Relaxed structures from a DFT study of these cases:
- C on O's site with added F near the interface of amorphous Al2O3 on amorphous InGaZnO4
- C on O's site near the interface of amorphous Al2O3 on amorphous InGaZnO4

They can include metastable forms and reference structures, such as a clean host or a free molecule. Learned potentials proposed many of the starting structures, and made any amorphous part.

A periodic cell (Al52CFGa20In20O157Zn20, charge +3), relaxed in HSE06:
271
Lattice="11 0 0 0 11 0 0 0 25.6374" pbc="T T T"
O 7.549 9.465 0.236
O 0.241 9.91 0.226
Ga 8.295 3.738 0.298
In 2.579 3.946 0.508
O 5.672 7.198 0.65
Zn 6.914 0.236 0.667
Zn 3.537 0.562 0.683
In 9.386 9.074 1.024
Ga 5.682 5.314 1.054
O 8.979 5.305 1.076
In 10.939 6.132 1.13
In 3.561 7.498 1.075
O 1.384 7.714 1.131
O 5.84 3.235 1.179
O 3.832 5.382 1.334
O 9.076 2.662 1.614
Zn 10.982 2.895 1.613
O 0.398 0.963 1.73
O 3.066 2.199 1.697
O 3.295 9.91 1.714
Zn 1.429 9.649 1.798
O 0.91 4.478 2.2
O 5.831 0.301 2.386
O 9.636 7.531 2.502
O 8.773 10.579 2.463
Ga 5.795 2.128 2.568
O 6.376 5.586 2.854
Zn 8.433 5.801 2.904
Ga 10.334 0.312 3.049
O 4.276 7.729 3.08
Ga 2.854 2.023 3.482
Zn 8.852 2.88 3.501
O 0.367 9.729 3.465
In 4.235 9.902 3.55
O 7.142 2.126 3.849
O 1.053 6.723 3.755
O 4.605 2.694 3.908
Zn 4.976 4.702 3.931
Ga 10.714 7.972 3.924
Ga 1.334 4.884 3.97
In 7.346 10.908 4.088
O 9.343 4.559 4.251
Zn 2.874 7.129 4.259
In 6.011 7.345 4.258
O 1.664 3.029 4.403
O 2.929 0.451 4.467
O 10.114 1.464 4.473
O 5.986 9.399 4.487
O 3.212 5.201 4.584
O 7.898 6.92 4.969
Zn 1.498 10.085 5.007
O 2.956 8.85 5.143
Ga 5.82 2.453 5.443
O 6.186 4.279 5.53
O 8.714 10.066 5.46
Zn 0.144 2.948 5.659
O 10.645 8.16 5.727
O 6.572 0.873 5.912
O 0.859 4.898 5.926
In 8.281 5.043 5.917
O 5.07 6.875 6.13
In 2.801 4.053 6.347
In 9.779 0.51 6.422
In 8.644 8.236 6.508
Zn 2.894 0.9 6.581
O 4.245 2.401 6.61
Zn 0.299 6.57 6.673
O 0.8 10.736 6.702
In 3.869 8.32 6.93
O 9.835 2.552 7.073
O 1.64 2.478 7.187
Zn 5.715 5.402 7.279
O 9.408 6.338 7.317
O 4.137 10.456 7.356
O 1.749 7.698 7.61
In 6.418 10.775 7.61
O 7.489 4.427 7.774
O 7.047 8.774 7.765
Ga 0.847 9.315 7.873
O 3.994 4.578 8.013
O 8.471 0.398 8.101
Ga 4.497 2.597 8.495
In 8.148 2.551 8.467
O 6.155 1.788 8.614
O 10.181 9.102 8.651
In 0.353 2.966 8.757
Zn 8.652 5.523 8.954
O 4.154 8.295 9.036
Ga 3.912 10.237 9.232
O 5.891 6.071 9.329
O 2 9.75 9.349
O 3.439 1.217 9.458
O 9.576 3.839 9.585
Zn 2.268 7.645 9.605
In 6.269 8.085 9.587
O 10.968 1.157 9.682
Ga 4.357 5.215 9.785
O 5.757 10.258 9.787
In 9.383 10.911 9.915
O 1.796 3.813 10.107
O 8.396 7.092 10.137
Ga 10.046 7.948 10.118
Zn 1.606 0.393 10.182
O 4.585 3.439 10.236
O 0.529 6.916 10.358
Zn 6.258 1.1 10.498
O 8.164 1.561 10.511
O 3.217 6.282 10.825
Ga 3.043 2.641 10.937
O 9.813 9.41 11.295
In 1.158 5.283 11.514
In 9.247 2.961 11.588
O 2.049 1.33 11.785
Zn 7.726 6.456 11.9
O 3.458 9.264 11.912
O 5.95 7.718 12.002
O 5.41 1.238 12.15
Ga 4.128 7.389 12.076
O 10.965 3.745 12.303
O 8.16 4.658 12.316
O 3.493 3.592 12.688
O 5.171 5.059 12.714
Zn 4.72 10.535 12.663
O 9.918 1.232 12.836
Ga 0.725 1.123 13.04
C 4.759 3.949 12.971
Ga 9.818 8.961 13.097
O 8.312 7.834 13.206
O 0.503 8.153 13.347
Ga 2.227 9.053 13.362
Ga 5.857 2.3 13.567
O 0.986 5.514 13.617
O 3.175 7.314 13.577
Ga 6.636 8.37 13.755
O 7.634 2.541 13.897
O 1.225 10.6 13.915
F 3.602 0.522 13.958
Al 8.08 4.259 14.008
O 6.177 10.131 14.006
Al 0.218 4.006 14.1
Zn 3.062 2.309 14.155
O 1.122 2.456 14.278
Al 0.666 6.901 14.618
O 9.469 9.972 14.566
In 9.116 1.081 14.786
O 9.593 3.985 14.823
O 7.39 5.565 14.975
O 2.985 9.191 15.127
O 5.748 7.624 15.25
O 5.399 1.629 15.327
Al 3.547 7.479 15.403
O 4.082 5.736 15.523
O 10.14 7.179 15.475
Al 6.082 10.974 15.586
Al 1.838 10.404 15.661
O 3.144 3.343 15.813
O 1.891 6.769 15.831
Al 5.774 5.789 15.854
O 0.763 4.23 16.004
Al 9.825 8.938 15.968
Al 2.492 5.052 16.105
Al 8.571 6.505 16.068
O 7.721 0.341 16.178
Al 1.236 2.467 16.186
O 2.15 0.989 16.292
O 10.441 1.922 16.288
O 8.199 8.274 16.355
O 0.394 9.636 16.428
Al 4.668 2.782 16.52
Al 9.75 3.568 16.681
O 5.787 4.132 16.705
O 5.475 9.804 16.757
Al 6.513 8.294 16.923
O 8.059 2.799 17.215
O 8.907 5.135 17.152
O 6.711 6.425 17.328
O 3.927 7.698 17.319
Al 7.288 4.331 17.614
O 2.679 10.179 17.704
Al 7.857 1.142 17.774
O 2.512 5.177 17.88
Al 4.158 9.342 17.858
O 4.259 1.924 17.958
O 1.471 2.566 18.068
Al 0.937 9.572 18.146
Al 2.583 1.024 18.184
Al 2.714 6.867 18.347
O 10.284 3.499 18.484
O 1.355 7.931 18.59
O 6.455 0.547 18.655
O 9.308 0.814 18.734
Al 1.149 4.316 18.692
O 6.721 8.528 18.694
O 10.195 9.094 18.674
Al 10.849 1.807 18.81
O 0.844 0.228 18.872
O 0.09 5.729 18.905
Al 7.195 6.816 19.141
O 7.46 4.731 19.317
Al 9.431 5.046 19.256
O 8.927 6.824 19.324
Al 10.682 7.431 19.315
Al 5.087 1.502 19.515
O 4.53 9.358 19.634
Al 9.46 10.316 19.695
Al 6.355 9.975 19.816
O 3.308 0.877 19.909
O 3.452 6.733 19.954
O 5.94 6.39 20.324
O 1.882 4.237 20.368
O 0.437 1.933 20.518
O 5.963 2.808 20.464
O 7.965 10.202 20.522
Al 4.832 7.764 20.739
Al 0.963 0.197 20.773
Al 6.136 4.629 20.798
O 5.546 0.356 20.898
O 2.031 9.749 20.857
O 9.765 4.69 20.965
O 0.083 7.455 21.037
Al 3.729 10.447 20.974
Al 2.949 5.484 21.082
O 10.407 10.426 21.128
O 6.196 8.782 21.438
Al 1.314 3.016 21.527
O 4.372 4.58 21.659
Al 6.585 1.668 21.83
Al 0.052 5.773 21.848
Al 1.641 8.167 21.785
O 3.607 8.271 22.003
Al 7.575 9.624 22.146
O 1.826 6.292 22.171
O 8.243 2.355 22.257
O 7.169 4.867 22.304
Al 8.848 4.204 22.411
O 2.692 2.457 22.533
O 1 0.464 22.571
O 0.456 4.009 22.659
O 3.855 10.934 22.774
Al 4.14 3.375 22.939
Al 10.587 10.244 22.903
O 6.982 0.115 23.016
O 9.04 9.076 23.001
O 5.595 2.39 23.145
O 9.764 5.926 23.106
Al 2.468 0.854 23.335
O 0.749 8.855 23.282
O 5.019 6.471 23.61
Al 4.137 7.939 23.635
Al 6.562 5.769 23.711
Al 5.343 10.853 23.743
Al 9.265 7.458 23.761
Al 8.683 1.72 23.867
O 9.979 0.536 24.195
O 9.311 3.534 24.206
O 7.57 7.164 24.201
O 5.36 9.145 24.241
Al 0.093 3.934 24.341
O 4.055 3.477 24.707
O 2.833 8.086 24.79
O 2.137 0.529 24.991
Al 5.711 2.651 25.029
Al 1.034 8.397 25.009
O 6.679 4.616 25.101
O 5.192 0.814 25.249
O 7.494 1.964 25.186
O 1.004 5.128 25.235
O 10.262 7.655 25.226
Al 6.536 8.22 25.189
O 0.583 2.574 25.343
Al 0.423 0.746 25.493

A periodic cell (Al52CFGa20In20O157Zn20, charge +3), relaxed in HSE06:
271
Lattice="11 0 0 0 11 0 0 0 25.6374" pbc="T T T"
O 7.576 9.48 0.25
Ga 8.296 3.765 0.32
O 0.263 9.929 0.268
In 2.597 3.969 0.496
Zn 6.93 0.256 0.634
Zn 3.55 0.548 0.66
O 5.688 7.215 0.669
Ga 5.695 5.332 1.076
O 8.984 5.329 1.113
In 3.565 7.514 1.082
O 1.385 7.721 1.149
In 9.405 9.08 1.071
O 5.879 3.238 1.194
In 10.947 6.151 1.156
O 3.846 5.395 1.339
O 3.095 2.224 1.629
O 9.076 2.674 1.621
Zn 10.984 2.915 1.625
O 3.353 9.816 1.581
O 0.426 0.99 1.761
Zn 1.475 9.648 1.842
O 0.909 4.497 2.223
O 5.856 0.291 2.344
O 8.83 10.577 2.51
Ga 5.814 2.111 2.573
O 9.673 7.549 2.568
O 6.377 5.577 2.883
Zn 8.454 5.818 2.953
Ga 10.396 0.301 3.09
O 4.254 7.711 3.111
Ga 2.849 2.005 3.407
In 4.311 9.884 3.434
Zn 8.824 2.848 3.502
O 0.441 9.744 3.536
O 1.077 6.74 3.822
O 7.137 2.061 3.888
O 4.597 2.666 3.895
Zn 4.968 4.668 3.936
Ga 1.361 4.89 3.981
Ga 10.761 8.011 3.994
O 2.956 0.344 4.115
In 7.379 10.882 4.114
O 9.318 4.513 4.276
In 5.995 7.316 4.285
O 1.7 3.002 4.399
Zn 2.886 7.156 4.355
O 6.035 9.363 4.414
O 10.124 1.448 4.513
O 3.219 5.193 4.617
O 7.879 6.874 5.011
Zn 1.67 10.226 5.037
O 3.011 8.867 5.245
Ga 5.729 2.36 5.465
O 6.136 4.193 5.546
O 8.738 10.029 5.486
Zn 0.093 2.932 5.621
O 10.642 8.135 5.815
O 6.483 0.782 5.947
O 0.832 4.839 5.903
In 8.247 4.985 5.933
O 5.075 6.874 6.177
In 2.773 3.921 6.293
In 9.784 0.471 6.457
O 4.163 2.28 6.647
In 8.618 8.204 6.552
Zn 0.263 6.486 6.678
O 0.859 10.715 6.765
In 3.858 8.292 7.03
O 9.768 2.518 7.085
O 1.517 2.47 7.199
Zn 5.688 5.35 7.234
Zn 2.699 0.842 7.325
O 9.369 6.277 7.346
O 1.737 7.585 7.64
O 4.079 10.345 7.714
In 6.288 10.72 7.681
O 7.433 4.365 7.779
O 6.995 8.737 7.805
Ga 0.814 9.195 7.826
O 3.983 4.521 7.982
O 8.411 0.354 8.105
In 8.085 2.496 8.47
Ga 4.498 2.61 8.499
O 10.13 9.054 8.602
O 6.097 1.72 8.68
In 0.241 2.938 8.756
Zn 8.57 5.479 8.97
O 4.126 8.049 9.155
O 3.21 1.375 9.323
O 5.926 5.973 9.377
O 1.903 9.627 9.383
O 9.492 3.806 9.617
Zn 2.209 7.509 9.637
In 6.297 7.989 9.64
O 10.991 1.103 9.695
Ga 4.332 5.189 9.72
Ga 3.864 9.864 9.661
In 9.375 10.895 9.888
O 1.661 3.883 10.037
O 5.75 10.126 9.96
O 8.376 7.077 10.148
Ga 10.015 7.945 10.094
Zn 1.599 0.269 10.279
O 4.512 3.435 10.277
O 0.469 6.886 10.36
Zn 6.273 1.015 10.534
O 8.157 1.526 10.518
Ga 2.886 2.671 10.745
O 3.202 6.113 10.894
O 9.815 9.409 11.27
In 1.058 5.265 11.499
In 9.19 2.952 11.613
O 3.365 9.709 11.662
O 2.015 1.437 11.766
Zn 7.781 6.477 11.942
O 5.959 7.598 12.058
O 5.478 1.285 12.181
O 10.911 3.748 12.345
O 8.149 4.671 12.339
Ga 4.334 6.702 12.278
Zn 4.767 10.581 12.651
O 9.888 1.245 12.841
O 3.513 3.696 12.793
O 5.232 5.081 12.826
Ga 0.696 1.211 13.013
C 4.74 3.946 13.05
Ga 9.86 9.009 13.083
O 8.343 7.888 13.207
Ga 2.308 9.168 13.198
O 0.573 8.223 13.279
O 3.311 7.513 13.465
Ga 5.886 2.322 13.598
O 0.996 5.563 13.583
Ga 6.643 8.386 13.743
O 1.237 10.669 13.838
O 7.658 2.581 13.933
F 3.638 0.562 13.961
Al 8.09 4.297 14.033
O 6.188 10.15 13.998
Al 0.223 4.067 14.13
Zn 3.043 2.312 14.162
O 1.114 2.505 14.28
Al 0.705 6.982 14.554
O 9.495 9.999 14.565
In 9.132 1.099 14.8
O 9.6 4.069 14.858
O 7.401 5.618 14.979
O 2.988 9.26 15.042
O 5.424 1.656 15.344
O 5.77 7.67 15.257
O 4.1 5.803 15.437
O 10.182 7.228 15.425
Al 3.574 7.571 15.365
Al 1.832 10.457 15.577
Al 6.099 10.996 15.585
O 3.171 3.389 15.799
O 1.933 6.829 15.751
Al 5.78 5.844 15.864
O 0.805 4.289 15.979
Al 8.63 6.531 16.027
Al 9.85 8.971 15.97
Al 2.518 5.108 16.07
O 7.737 0.368 16.186
Al 1.241 2.517 16.185
O 2.143 1.025 16.266
O 10.441 1.979 16.284
O 8.235 8.279 16.362
O 0.424 9.68 16.397
Al 4.68 2.819 16.519
Al 9.721 3.602 16.702
O 5.784 4.183 16.695
O 5.502 9.828 16.756
Al 6.546 8.32 16.933
O 8.044 2.852 17.225
O 8.909 5.189 17.157
O 3.928 7.748 17.289
O 6.683 6.456 17.356
Al 7.278 4.4 17.622
O 2.71 10.227 17.7
Al 7.861 1.186 17.78
O 2.527 5.237 17.848
Al 4.181 9.382 17.858
O 4.266 1.965 17.956
O 1.482 2.612 18.055
Al 0.967 9.619 18.117
Al 2.596 1.058 18.174
Al 2.736 6.916 18.343
O 10.29 3.54 18.48
O 1.371 7.975 18.565
O 10.212 9.136 18.64
O 6.459 0.584 18.651
O 9.32 0.856 18.727
Al 1.17 4.366 18.676
O 6.748 8.569 18.698
Al 10.862 1.849 18.811
O 0.86 0.269 18.857
O 0.102 5.772 18.887
Al 7.21 6.856 19.158
O 7.476 4.778 19.327
Al 9.445 5.093 19.264
O 8.944 6.87 19.336
Al 10.703 7.476 19.307
Al 5.097 1.543 19.516
O 4.546 9.389 19.633
Al 9.476 10.35 19.683
Al 6.368 10.012 19.821
O 3.317 0.918 19.905
O 3.468 6.768 19.945
O 5.955 6.428 20.338
O 1.894 4.276 20.355
O 0.454 1.969 20.511
O 5.984 2.842 20.462
O 7.983 10.242 20.517
Al 4.846 7.8 20.749
Al 0.981 0.228 20.765
Al 6.15 4.665 20.81
O 5.555 0.392 20.893
O 2.053 9.78 20.855
O 9.786 4.727 20.966
O 0.112 7.493 21.027
Al 3.744 10.491 20.968
Al 2.962 5.52 21.078
O 10.428 10.448 21.114
O 6.21 8.822 21.434
Al 1.327 3.054 21.523
O 4.383 4.611 21.65
Al 6.604 1.699 21.836
Al 1.659 8.203 21.797
Al 0.066 5.814 21.854
O 3.621 8.287 22.012
Al 7.594 9.656 22.142
O 1.839 6.319 22.171
O 8.267 2.381 22.261
O 7.187 4.896 22.312
Al 8.869 4.238 22.417
O 2.706 2.493 22.529
O 1.011 0.5 22.557
O 0.464 4.035 22.665
O 3.863 10.963 22.767
Al 4.159 3.409 22.936
Al 10.602 10.275 22.898
O 6.984 0.136 23.008
O 9.055 9.105 22.995
O 5.617 2.433 23.139
O 9.776 5.969 23.103
Al 2.476 0.886 23.329
O 0.759 8.888 23.293
O 5.032 6.48 23.613
Al 4.142 7.943 23.647
Al 6.579 5.791 23.727
Al 5.35 10.86 23.736
Al 9.274 7.494 23.775
Al 8.715 1.758 23.875
O 9.998 0.556 24.198
O 9.321 3.571 24.216
O 7.58 7.191 24.211
O 5.365 9.156 24.251
Al 0.105 3.949 24.352
O 4.079 3.511 24.701
O 2.824 8.063 24.78
O 2.138 0.547 24.979
Al 5.726 2.671 25.03
Al 1.04 8.419 25.028
O 6.695 4.64 25.118
O 5.203 0.836 25.228
O 7.511 1.983 25.18
O 10.266 7.682 25.243
Al 6.548 8.242 25.209
O 1.008 5.141 25.252
O 0.575 2.585 25.355
Al 0.438 0.758 25.516

A periodic cell (Al52CFGa20In20O157Zn20, charge +2, net moment 1 μB), relaxed in HSE06:
271
Lattice="11 0 0 0 11 0 0 0 25.6374" pbc="T T T"
O 7.579 9.491 0.235
Ga 8.307 3.768 0.324
O 0.265 9.928 0.257
In 2.592 3.958 0.522
O 5.696 7.217 0.649
Zn 6.94 0.268 0.652
Zn 3.568 0.545 0.68
Ga 5.697 5.327 1.058
O 9.006 5.32 1.125
In 3.575 7.518 1.053
O 1.394 7.719 1.141
In 9.405 9.077 1.056
O 5.866 3.239 1.191
In 10.969 6.145 1.183
O 3.849 5.397 1.331
O 9.093 2.658 1.602
Zn 10.992 2.902 1.633
O 3.339 9.819 1.591
O 3.123 2.214 1.661
O 0.435 0.976 1.759
Zn 1.464 9.639 1.838
O 0.946 4.466 2.202
O 5.819 0.298 2.322
O 9.674 7.556 2.541
O 8.812 10.588 2.47
Ga 5.767 2.115 2.575
O 6.382 5.562 2.839
Zn 8.482 5.799 2.97
Ga 10.384 0.285 3.071
O 4.275 7.693 3.054
Ga 2.839 1.989 3.44
Zn 8.823 2.831 3.486
O 0.404 9.713 3.516
In 4.283 9.855 3.456
O 7.133 2.058 3.837
O 1.013 6.668 3.769
O 4.58 2.65 3.937
Zn 4.927 4.686 3.903
Ga 1.325 4.819 4.003
Ga 10.739 7.973 3.999
In 7.37 10.91 4.081
O 2.955 0.33 4.158
Zn 2.858 7.078 4.202
In 6.083 7.327 4.151
O 9.363 4.473 4.264
O 1.626 2.947 4.371
O 6.052 9.37 4.359
O 10.088 1.407 4.501
O 3.176 5.149 4.612
O 7.972 6.835 4.897
Zn 1.653 10.171 4.997
O 2.941 8.764 5.131
O 6.192 4.219 5.413
Ga 5.734 2.412 5.494
O 8.678 9.986 5.472
Zn 0.126 2.861 5.648
O 10.63 8.087 5.826
O 6.538 0.851 5.943
O 0.795 4.789 5.919
In 8.275 4.945 5.918
O 5.216 6.889 5.995
In 9.761 0.426 6.42
In 2.745 4.04 6.467
In 8.606 8.13 6.524
Zn 0.205 6.406 6.742
O 0.811 10.66 6.696
O 4.276 2.533 6.798
In 3.812 8.081 6.882
Zn 5.644 5.292 7.041
O 9.781 2.486 7.08
O 1.572 2.432 7.234
Zn 2.574 0.733 7.267
O 4.156 10.278 7.291
O 9.292 6.205 7.373
O 1.693 7.485 7.576
In 6.378 10.605 7.551
O 7.336 4.273 7.697
Ga 0.77 9.093 7.73
O 3.815 5.251 7.774
O 7.061 8.653 7.804
O 8.456 0.316 8.081
In 8.039 2.434 8.464
Ga 4.497 2.223 8.616
O 10.132 8.994 8.613
O 6.157 1.538 8.737
In 0.146 2.886 8.756
O 4.18 8.094 8.948
Zn 8.303 5.442 9.021
O 1.955 9.578 9.143
O 3.343 0.878 9.232
Ga 3.893 9.98 9.164
Ga 4.341 5.306 9.533
O 6.065 5.913 9.471
O 9.306 3.714 9.632
Zn 2.262 7.557 9.608
O 0.101 1.019 9.672
In 6.265 7.961 9.662
O 5.723 10.041 9.792
In 9.469 10.839 9.846
O 4.218 3.465 9.944
O 1.41 4.056 9.868
Ga 10.015 7.909 10.139
O 8.397 7.031 10.247
Zn 1.647 0.091 10.342
O 0.533 6.975 10.444
Zn 6.409 0.691 10.561
O 8.207 1.361 10.581
O 3.358 6.294 10.75
Ga 2.648 3.164 10.896
O 9.82 9.399 11.294
In 0.968 5.338 11.599
O 2.838 9.886 11.64
O 2.07 1.579 11.665
In 9.091 2.902 11.662
O 5.426 1.24 12.037
Zn 7.78 6.505 12.077
O 5.93 7.695 12.082
Zn 3.727 0.447 12.165
O 10.816 3.735 12.339
O 2.693 4.29 12.333
Ga 4.325 6.66 12.303
O 8.013 4.626 12.428
O 9.982 1.248 12.896
Ga 0.796 1.353 13.037
Ga 9.8 9.103 13.125
O 8.269 8.014 13.265
Ga 2.238 9.191 13.257
O 5.222 3.947 13.403
C 5.239 5.137 13.364
O 3.28 7.571 13.444
O 0.511 8.362 13.427
Ga 5.999 1.388 13.73
O 0.533 5.7 13.651
Ga 6.553 8.606 13.713
F 3.766 1.488 13.863
O 7.581 2.357 13.91
Zn 3.018 3.295 13.877
O 1.409 10.863 13.899
Al 0.061 4.091 14.13
Al 7.925 4.129 14.099
O 6.368 10.44 14.191
O 1.131 2.651 14.308
O 9.502 10.07 14.632
Al 0.581 7.085 14.658
In 9.235 1.158 14.876
O 9.477 3.833 14.888
O 7.473 5.603 15.017
O 3.033 9.349 15.066
O 5.741 7.742 15.221
Al 3.564 7.637 15.337
O 4.057 5.869 15.458
O 5.538 1.545 15.574
O 10.14 7.34 15.609
Al 1.881 10.551 15.627
Al 5.785 5.855 15.731
O 1.909 6.893 15.736
O 3.139 3.502 15.813
Al 6.294 10.991 15.917
O 0.719 4.349 16.044
Al 2.462 5.202 16.13
Al 8.586 6.604 16.099
Al 9.795 9.087 16.09
Al 1.325 2.586 16.175
O 2.219 1.098 16.336
O 7.952 0.343 16.387
O 10.533 1.985 16.423
O 8.161 8.357 16.412
O 0.44 9.768 16.408
Al 4.668 2.82 16.48
O 5.793 4.193 16.595
Al 9.781 3.636 16.739
O 5.509 9.796 16.868
Al 6.487 8.277 16.973
O 8.938 5.225 17.181
O 8.07 2.906 17.274
O 6.677 6.446 17.315
O 3.909 7.769 17.315
Al 7.264 4.457 17.571
O 2.718 10.268 17.73
Al 7.922 1.274 17.893
O 2.501 5.3 17.888
Al 4.154 9.387 17.908
O 4.272 2.076 17.993
O 1.524 2.676 18.091
Al 0.975 9.676 18.113
Al 2.623 1.127 18.188
Al 2.721 6.966 18.383
O 10.319 3.591 18.525
O 6.463 0.618 18.643
O 1.362 8.036 18.592
O 10.186 9.188 18.6
Al 1.155 4.404 18.704
O 6.699 8.525 18.75
Al 10.904 1.89 18.788
O 0.868 0.301 18.88
O 9.343 0.944 18.858
O 0.106 5.828 18.912
Al 9.445 5.132 19.244
Al 7.197 6.835 19.185
O 7.441 4.833 19.3
O 8.934 6.908 19.339
Al 10.688 7.524 19.307
Al 5.11 1.586 19.518
O 4.537 9.414 19.671
Al 9.488 10.387 19.699
Al 6.365 10.014 19.831
O 3.344 0.955 19.913
O 3.465 6.801 19.972
O 1.884 4.318 20.382
O 5.944 6.44 20.383
O 0.475 1.994 20.52
O 6.007 2.866 20.476
O 7.987 10.232 20.511
Al 0.977 0.26 20.779
Al 6.146 4.679 20.822
Al 4.848 7.824 20.771
O 5.577 0.419 20.894
O 2.062 9.821 20.878
O 9.768 4.764 20.956
O 0.103 7.537 21.029
Al 3.75 10.534 20.976
Al 2.961 5.548 21.101
O 10.437 10.45 21.13
Al 1.328 3.081 21.535
O 6.204 8.847 21.465
O 4.375 4.621 21.662
Al 6.614 1.718 21.846
Al 0.055 5.843 21.837
Al 1.659 8.232 21.803
O 3.613 8.299 22.027
Al 7.601 9.672 22.148
O 1.822 6.347 22.18
O 8.279 2.394 22.27
O 7.193 4.902 22.318
Al 8.884 4.256 22.419
O 2.7 2.514 22.547
O 1.007 0.52 22.578
O 0.438 4.05 22.665
O 3.872 10.992 22.77
Al 10.607 10.289 22.913
O 6.994 0.152 23.013
Al 4.157 3.422 22.95
O 9.058 9.12 23.004
O 5.619 2.449 23.145
O 9.771 5.985 23.095
Al 2.478 0.903 23.343
O 0.761 8.904 23.299
O 5.035 6.487 23.612
Al 4.146 7.951 23.649
Al 6.584 5.799 23.729
Al 5.357 10.871 23.738
Al 9.277 7.505 23.774
Al 8.72 1.772 23.884
O 9.998 0.566 24.21
O 9.328 3.582 24.226
O 7.583 7.202 24.205
O 5.361 9.168 24.254
Al 0.113 3.957 24.36
O 4.077 3.515 24.714
O 2.823 8.069 24.773
O 2.153 0.55 24.992
Al 5.725 2.672 25.037
Al 1.038 8.415 25.027
O 6.705 4.647 25.118
O 5.206 0.843 25.226
O 7.511 1.992 25.182
O 10.271 7.679 25.238
Al 6.552 8.254 25.2
O 1.016 5.15 25.253
O 0.593 2.587 25.353
Al 0.449 0.758 25.518
